Relaxed structures from a DFT study of CH2NCH2 adsorbed on Mo/N-terminated β-Mo2N(001)

They can include metastable forms and reference structures, such as a clean host or a free molecule. Learned potentials proposed many of the starting structures, and made any amorphous part.

A slab (C2H4Mo72N37), relaxed in rev-vdW-DF2 with the first 72 atoms held:
115
Lattice="12.0037 0 0 -3.0009 9.0027 0 0 0 25" pbc="T T F"
Mo 1.511 1.5 6
Mo 7.512 1.5 6
Mo -1.49 4.501 6
Mo 4.511 4.501 6
Mo 1.51 7.502 6
Mo 7.512 7.502 6
N 0.01 0 6.094
N 6.012 0 6.094
N 3.011 3.001 6.094
N 9.013 3.001 6.094
N 0.01 6.002 6.094
N 6.012 6.002 6.094
Mo 4.511 1.5 6.189
Mo 10.513 1.5 6.189
Mo 1.511 4.501 6.189
Mo 7.512 4.501 6.189
Mo -1.49 7.502 6.189
Mo 4.511 7.502 6.189
Mo 3.011 0 7.997
Mo 9.013 0 7.997
Mo 0.01 3.001 7.997
Mo 6.012 3.001 7.997
Mo 3.011 6.002 7.997
Mo 9.013 6.002 7.997
N 1.511 1.5 8.091
N 7.512 1.5 8.091
N -1.49 4.501 8.091
N 4.511 4.501 8.091
N 1.51 7.502 8.091
N 7.512 7.502 8.091
Mo 0.01 0 8.185
Mo 6.012 0 8.185
Mo 3.011 3.001 8.185
Mo 9.013 3.001 8.185
Mo 0.01 6.002 8.185
Mo 6.012 6.002 8.185
Mo 4.511 1.5 9.993
Mo 10.513 1.5 9.993
Mo 1.511 4.501 9.993
Mo 7.512 4.501 9.993
Mo -1.49 7.502 9.993
Mo 4.511 7.502 9.993
N 3.011 0 10.088
N 9.013 0 10.088
N 0.01 3.001 10.088
N 6.012 3.001 10.088
N 3.011 6.002 10.088
N 9.013 6.002 10.088
Mo 1.511 1.5 10.182
Mo 7.512 1.5 10.182
Mo -1.49 4.501 10.182
Mo 4.511 4.501 10.182
Mo 1.51 7.502 10.182
Mo 7.512 7.502 10.182
Mo 0.01 0 11.99
Mo 6.012 0 11.99
Mo 3.011 3.001 11.99
Mo 9.013 3.001 11.99
Mo 0.01 6.002 11.99
Mo 6.012 6.002 11.99
N 4.511 1.5 12.084
N 10.513 1.5 12.084
N 1.511 4.501 12.084
N 7.512 4.501 12.084
N -1.49 7.502 12.084
N 4.511 7.502 12.084
Mo 3.011 0 12.178
Mo 9.013 0 12.178
Mo 0.01 3.001 12.178
Mo 6.012 3.001 12.178
Mo 3.011 6.002 12.178
Mo 9.013 6.002 12.178
N 3.015 2.99 14.046
N -0.004 0.015 14.065
N 9.012 3.006 14.053
Mo -1.502 4.522 14.13
Mo 4.505 4.492 14.114
N -0.001 6.022 14.059
N 6.004 6.002 14.051
N 3.014 8.995 14.062
Mo 1.53 1.516 14.184
Mo 7.525 1.486 14.156
Mo 1.49 4.48 14.215
Mo 1.48 7.508 14.182
Mo 7.497 7.515 14.162
Mo 4.5 1.483 14.265
Mo 10.472 1.476 14.256
Mo 7.51 4.504 14.256
Mo -1.485 7.527 14.255
Mo 4.547 7.531 14.251
Mo 3.023 0.009 16.02
Mo 6.032 2.992 15.976
Mo 8.948 2.991 16.049
Mo 0.037 3.068 15.985
Mo 6.063 6.034 16.045
Mo 9.006 6.018 15.975
Mo 6.012 9.001 15.982
Mo 6.007 0.007 16.054
Mo 2.926 3.077 16.107
Mo 0.078 5.907 16.093
Mo 3.004 5.944 16.1
Mo -2.982 8.995 16.056
N 4.612 4.478 16.212
N 10.423 4.509 16.245
N 1.503 1.487 16.335
N 7.513 1.461 16.349
N 1.498 7.53 16.334
N 7.521 7.534 16.356
N 2.296 4.424 17.657
C 0.863 4.519 17.716
H 0.405 3.493 17.973
C 3.028 5.47 18.254
H 0.498 5.126 18.571
H 4.008 5.192 18.647
H 2.44 6.132 18.903

A slab (C2H4Mo72N37), relaxed in rev-vdW-DF2 with the first 72 atoms held:
115
Lattice="12.0037 0 0 -3.0009 9.0027 0 0 0 25" pbc="T T F"
Mo 1.511 1.5 6
Mo 7.512 1.5 6
Mo -1.49 4.501 6
Mo 4.511 4.501 6
Mo 1.51 7.502 6
Mo 7.512 7.502 6
N 0.01 0 6.094
N 6.012 0 6.094
N 3.011 3.001 6.094
N 9.013 3.001 6.094
N 0.01 6.002 6.094
N 6.012 6.002 6.094
Mo 4.511 1.5 6.189
Mo 10.513 1.5 6.189
Mo 1.511 4.501 6.189
Mo 7.512 4.501 6.189
Mo -1.49 7.502 6.189
Mo 4.511 7.502 6.189
Mo 3.011 0 7.997
Mo 9.013 0 7.997
Mo 0.01 3.001 7.997
Mo 6.012 3.001 7.997
Mo 3.011 6.002 7.997
Mo 9.013 6.002 7.997
N 1.511 1.5 8.091
N 7.512 1.5 8.091
N -1.49 4.501 8.091
N 4.511 4.501 8.091
N 1.51 7.502 8.091
N 7.512 7.502 8.091
Mo 0.01 0 8.185
Mo 6.012 0 8.185
Mo 3.011 3.001 8.185
Mo 9.013 3.001 8.185
Mo 0.01 6.002 8.185
Mo 6.012 6.002 8.185
Mo 4.511 1.5 9.993
Mo 10.513 1.5 9.993
Mo 1.511 4.501 9.993
Mo 7.512 4.501 9.993
Mo -1.49 7.502 9.993
Mo 4.511 7.502 9.993
N 3.011 0 10.088
N 9.013 0 10.088
N 0.01 3.001 10.088
N 6.012 3.001 10.088
N 3.011 6.002 10.088
N 9.013 6.002 10.088
Mo 1.511 1.5 10.182
Mo 7.512 1.5 10.182
Mo -1.49 4.501 10.182
Mo 4.511 4.501 10.182
Mo 1.51 7.502 10.182
Mo 7.512 7.502 10.182
Mo 0.01 0 11.99
Mo 6.012 0 11.99
Mo 3.011 3.001 11.99
Mo 9.013 3.001 11.99
Mo 0.01 6.002 11.99
Mo 6.012 6.002 11.99
N 4.511 1.5 12.084
N 10.513 1.5 12.084
N 1.511 4.501 12.084
N 7.512 4.501 12.084
N -1.49 7.502 12.084
N 4.511 7.502 12.084
Mo 3.011 0 12.178
Mo 9.013 0 12.178
Mo 0.01 3.001 12.178
Mo 6.012 3.001 12.178
Mo 3.011 6.002 12.178
Mo 9.013 6.002 12.178
N 0.016 5.992 14.024
N 0.001 0.014 14.062
N 3.019 2.99 14.061
N 8.999 3.022 14.067
N 6.011 6.005 14.056
Mo 1.491 7.495 14.111
Mo 7.515 7.512 14.148
N 3.01 9 14.053
Mo 1.487 1.498 14.184
Mo 7.494 1.513 14.165
Mo 10.52 1.537 14.246
Mo -1.463 4.529 14.192
Mo 4.525 4.485 14.162
Mo -1.479 7.495 14.23
Mo 4.545 1.519 14.255
Mo 1.506 4.471 14.265
Mo 7.488 4.494 14.262
Mo 4.506 7.499 14.258
Mo 9.002 0.019 15.97
Mo 0.013 2.992 16.014
Mo 6.015 3.002 15.983
Mo 3.024 5.985 15.965
Mo 9.045 6.068 16.017
Mo 6.065 0.031 16.051
Mo 3.013 2.984 16.051
Mo 9.018 2.986 16.059
Mo 5.955 5.991 16.052
Mo -2.944 8.913 16.093
Mo -0.046 8.901 16.056
Mo -0.073 6.076 16.165
N 1.604 7.494 16.201
N 1.501 1.515 16.334
N 4.505 4.464 16.35
N 10.501 4.476 16.334
N 7.421 7.505 16.264
N 7.521 1.53 16.361
N -0.668 7.592 17.647
C -2.111 7.642 17.737
H 9.452 6.612 18.024
C 0.029 6.569 18.327
H -2.454 8.254 18.6
H 1.017 6.835 18.709
H -0.589 5.972 19.009
